Relaxed structures: amorphous Si50B41P9 oxide

A learned potential made each cell by melting and quenching, and DFT then relaxed it at 0 K.

A cell of the glass, with its volume free (B15O66P3Si18), relaxed in r2SCAN+rVV10:
102
Lattice="11.3322 0 0 0 11.3322 0 0 0 11.3322" pbc="T T T"
O 5.863 0.182 0.083
O 8.01 1.17 0.226
O 0.125 5.037 0.152
B 10.616 6.103 0.227
O 3.619 10.102 0.415
O 10.053 2.313 0.636
P 3.115 8.641 0.562
O 9.415 5.941 0.833
Si 7.915 6.584 0.842
O 1.585 8.733 0.757
O 10.356 9.59 0.811
O 8.064 8.2 1.106
O 3.805 7.913 1.657
O 6.966 5.876 1.891
Si 9.226 9.043 1.853
B 10.207 2.096 1.98
O 0.021 1.502 2.364
O 4.82 5.008 2.433
O 8.678 10.36 2.613
O 2.195 5.491 2.672
O 9.174 2.478 2.794
B 6.089 5.384 2.848
O 9.97 8.051 2.863
O 1.681 10.873 3.042
B 1.551 6.591 3.212
B 3.492 8.25 3.24
Si 3.477 4.707 3.3
O 3.703 9.642 3.336
O 3.215 3.114 3.384
O 2.137 7.795 3.427
B 3.019 10.779 3.416
O 0.223 6.471 3.547
Si 0.603 0.625 3.595
O 3.684 0.57 3.868
B 10.647 7.43 3.866
O 4.451 7.542 4.032
O 6.451 5.304 4.131
Si 9.115 10.852 4.099
O 10.699 11.13 4.23
P 8.806 2.376 4.344
O 8.274 0.867 4.45
Si 2.994 1.915 4.444
O 7.578 3.241 4.466
O 1.403 1.58 4.62
O 3.555 5.223 4.846
B 7.103 4.518 5.132
O 8.801 9.648 5.125
O 9.953 2.597 5.23
O 10.333 7.736 5.168
Si 4.022 6.702 5.33
O 8.202 5.309 5.715
B 9.401 8.564 5.694
O 3.59 2.246 5.913
O 6.211 4.076 6.198
O 2.829 7.416 6.199
O 5.137 6.463 6.495
O 1.638 3.811 6.669
O 10.576 5.01 6.859
O 9.006 8.299 6.992
Si 3.02 3.109 7.144
Si 8.972 4.971 7.061
Si 5.387 5.002 7.189
O 7.152 10.357 7.407
Si 0.326 4.052 7.546
B 3.106 7.771 7.475
O 8.533 3.487 7.621
O 8.887 0.865 7.714
O 4.044 4.231 7.66
O 3.823 8.911 7.739
O 11.003 2.586 7.94
Si 7.936 8.942 7.964
Si 9.451 2.363 8.251
O 2.695 2.142 8.418
O 8.643 5.927 8.364
P 7.952 11.227 8.419
O 2.695 6.933 8.502
O 6.081 5.379 8.62
B 3.573 9.909 8.605
O 6.978 7.912 8.67
O 2.302 10.397 8.736
O 0.727 4.749 8.95
Si 7.265 6.337 9.098
O 8.705 10.018 9.072
O 4.599 10.456 9.346
O 7.059 0.61 9.421
B 1.27 10.722 9.564
O 9.181 2.286 9.823
B 2.842 6.863 9.838
Si 2.276 1.832 9.939
O 1.095 0.678 9.988
O 0.436 9.7 9.954
Si 1.304 4.67 10.44
O 3.374 8.004 10.499
O 2.479 5.804 10.588
O 3.551 1.191 10.728
O 1.847 3.173 10.729
O 7.333 6.352 10.689
Si 4.409 11.176 10.783
B 6.99 0.658 10.859
O 11.009 7.318 10.98
B 9.095 1.935 11.121
Si 0.137 8.833 11.273

A cell of the glass, with its volume free (B14O65P4Si17), relaxed in r2SCAN+rVV10:
100
Lattice="11.3376 0 0 0 11.3376 0 0 0 11.3376" pbc="T T T"
O 0.467 8.062 0.025
B 0.784 6.733 0.205
Si 2.79 9.754 0.322
O 8.672 4.432 0.366
P 8.338 2.9 0.515
O 3.767 10.95 0.747
Si 5.503 2.761 0.757
B 9.3 8.714 0.809
O 3.348 8.341 0.899
B 0.286 9.169 0.859
O 1.309 10.05 0.974
O 1.672 6.334 1.148
O 8.459 7.861 1.433
O 10.396 9.294 1.428
O 5.316 4.119 1.534
O 5.311 1.45 1.606
O 8.311 2.358 1.853
Si 2.798 7.221 1.943
O 11.078 3.135 2.011
Si 4.696 11.336 2.004
O 6.554 6.256 2.224
O 5.774 10.178 2.237
O 3.94 6.198 2.397
Si 5.286 5.353 2.581
Si 7.661 7.309 2.735
O 10.729 5.381 3.099
B 6.803 9.868 3.119
P 10.756 3.83 3.242
O 2.137 7.981 3.195
O 3.778 0.158 3.321
O 6.952 8.538 3.466
B 10.046 6.468 3.621
O 7.605 10.825 3.556
O 8.683 6.465 3.656
O 9.437 3.507 3.997
O 10.794 7.515 3.983
O 5.324 4.699 4.051
O 6.959 2.557 4.188
B 2.155 8.762 4.321
O 0.499 3.656 4.386
O 9.712 9.918 4.396
O 9.168 0.899 4.537
B 8.652 10.885 4.565
Si 3.482 0.985 4.668
O 1.934 1.455 4.673
O 4.395 2.308 4.702
Si 8.512 2.329 4.655
Si 5.656 3.302 4.79
O 1.02 9.383 4.754
Si 10.796 8.881 4.872
O 3.339 8.898 5.006
Si 1.119 2.599 5.423
O 5.679 9.657 5.867
O 7.981 10.665 5.931
O 3.701 0.023 5.954
Si 4.085 9.79 6.13
O 8.475 2.765 6.255
O 5.963 3.659 6.346
O 0.008 1.969 6.435
O 2.129 3.482 6.373
O 10.6 8.371 6.402
P 7.074 9.645 6.635
O 7.546 8.291 6.89
Si 7.148 2.893 7.141
O 6.537 1.434 7.529
O 3.724 9.288 7.629
B 11.075 2.251 7.743
Si 1.869 3.841 7.905
Si 10.981 8.398 7.94
O 6.729 10.429 7.991
O 1.189 8.876 8.085
B 7.054 0.398 8.247
O 2.087 5.417 8.203
O 10.178 1.524 8.435
O 0.446 3.264 8.395
O 7.558 3.777 8.459
O 10.884 6.938 8.639
Si 2.647 8.834 8.734
O 10.06 9.471 8.719
O 3.065 3.105 8.819
O 5.315 4.123 9.017
B 2.789 6.025 9.198
O 7.859 0.669 9.313
B 6.678 4.415 9.255
O 3 7.326 9.292
Si 9.359 1.05 9.729
P 4.03 3.816 9.77
B 10.559 6.285 9.776
O 9.236 6.033 10.006
O 2.735 9.763 10.045
B 9.714 9.81 9.981
O 3.411 5.171 10.181
O 7.027 5.282 10.217
O 9.992 11.086 10.428
B 8.348 5.28 10.653
O 0.198 5.859 10.667
O 9.285 2.271 10.801
O 9.098 8.918 10.808
O 4.292 2.872 10.927
O 6.873 2.75 11.192

A cell of the glass, with its volume free (B15O66P3Si18), relaxed in r2SCAN+rVV10:
102
Lattice="11.1827 0 0 0 11.1827 0 0 0 11.1827" pbc="T T T"
Si 10.942 10.578 0.049
O 0.776 9.336 0.168
O 5.295 9.295 0.221
O 9.099 3.539 0.259
O 8.787 6.068 0.264
O 1.44 3.156 0.37
Si 9.365 7.569 0.438
O 8.488 1.322 0.634
O 6.053 4.724 0.966
B 0.765 8.226 0.978
Si 0.972 1.776 1.064
O 8.185 8.446 1.126
O 10.767 7.597 1.275
O 10.082 10.647 1.444
O 1.978 7.863 1.46
Si 4.954 9.109 1.786
Si 9.462 0.912 1.864
O 2.231 1.155 1.851
O 10.794 1.884 1.973
O 4.261 7.65 2.02
B 2.976 7.193 2.068
O 3.954 10.313 2.216
B 5.781 4.893 2.302
B 7.519 8.401 2.334
O 6.369 9.111 2.556
O 4.543 4.563 2.807
O 2.667 6.077 2.812
Si 2.816 0.064 2.876
O 6.782 5.275 3.124
O 8.56 0.921 3.193
B 3.328 4.959 3.231
O 7.993 7.629 3.348
O 1.553 10.318 3.403
O 9.428 5.524 3.491
O 0.19 4.175 3.561
B 9.984 4.314 3.707
Si 7.947 6.109 3.861
O 3.436 0.944 4.076
O 9.206 3.281 4.079
O 2.624 4.142 4.116
Si 8.656 1.844 4.522
O 3.249 8.86 4.53
O 0.9 7.878 4.713
Si 1.661 9.33 4.673
P 1.195 4.145 4.766
B 4.527 0.967 4.878
O 5.026 7.024 4.905
O 5.177 10.955 5.166
O 7.263 2.065 5.284
B 1.509 6.814 5.329
O 9.704 1.024 5.441
O 4.925 2.154 5.423
O 0.944 5.58 5.394
O 7.74 5.995 5.457
P 3.958 7.825 5.486
O 0.992 3.066 5.72
B 6.145 2.569 5.881
O 2.741 6.954 5.971
O 1.318 10.112 6.026
B 7.177 6.687 6.488
O 7.296 8.047 6.555
Si 5.034 10.278 6.622
B 10.139 1.444 6.654
O 4.38 8.756 6.66
O 6.212 3.456 6.925
O 9.629 2.624 7.162
O 6.458 10.14 7.339
O 4.029 0.099 7.384
O 10.925 0.632 7.397
B 7.342 9.096 7.416
Si 0.597 10.454 7.438
O 6.562 6.024 7.522
Si 5.857 4.643 7.948
O 10.866 9.189 7.897
O 4.224 4.913 8.047
O 8.285 9.219 8.365
O 1.723 10.735 8.548
Si 9.713 3.067 8.698
Si 3.232 11.173 8.787
O 2.821 6.88 8.946
Si 9.713 9.188 9.048
O 9.213 4.595 9.058
P 3.297 5.53 9.171
O 0.061 2.966 9.253
O 2.182 4.442 9.32
O 6.266 4.257 9.488
O 3.407 1.396 9.602
O 8.76 2.073 9.584
O 3.987 10.02 9.632
O 9.964 10.498 9.958
O 9.727 7.956 10.084
Si 0.938 3.926 10.214
B 4.409 1.542 10.538
O 4.124 5.346 10.51
Si 9.527 4.897 10.648
O 11.147 5.129 10.722
B 4.812 10.319 10.668
Si 5.311 4.244 10.809
B 8.745 2.31 10.929
O 5.1 0.45 11.007
O 4.722 2.769 11.024
O 0.604 0.752 11.05
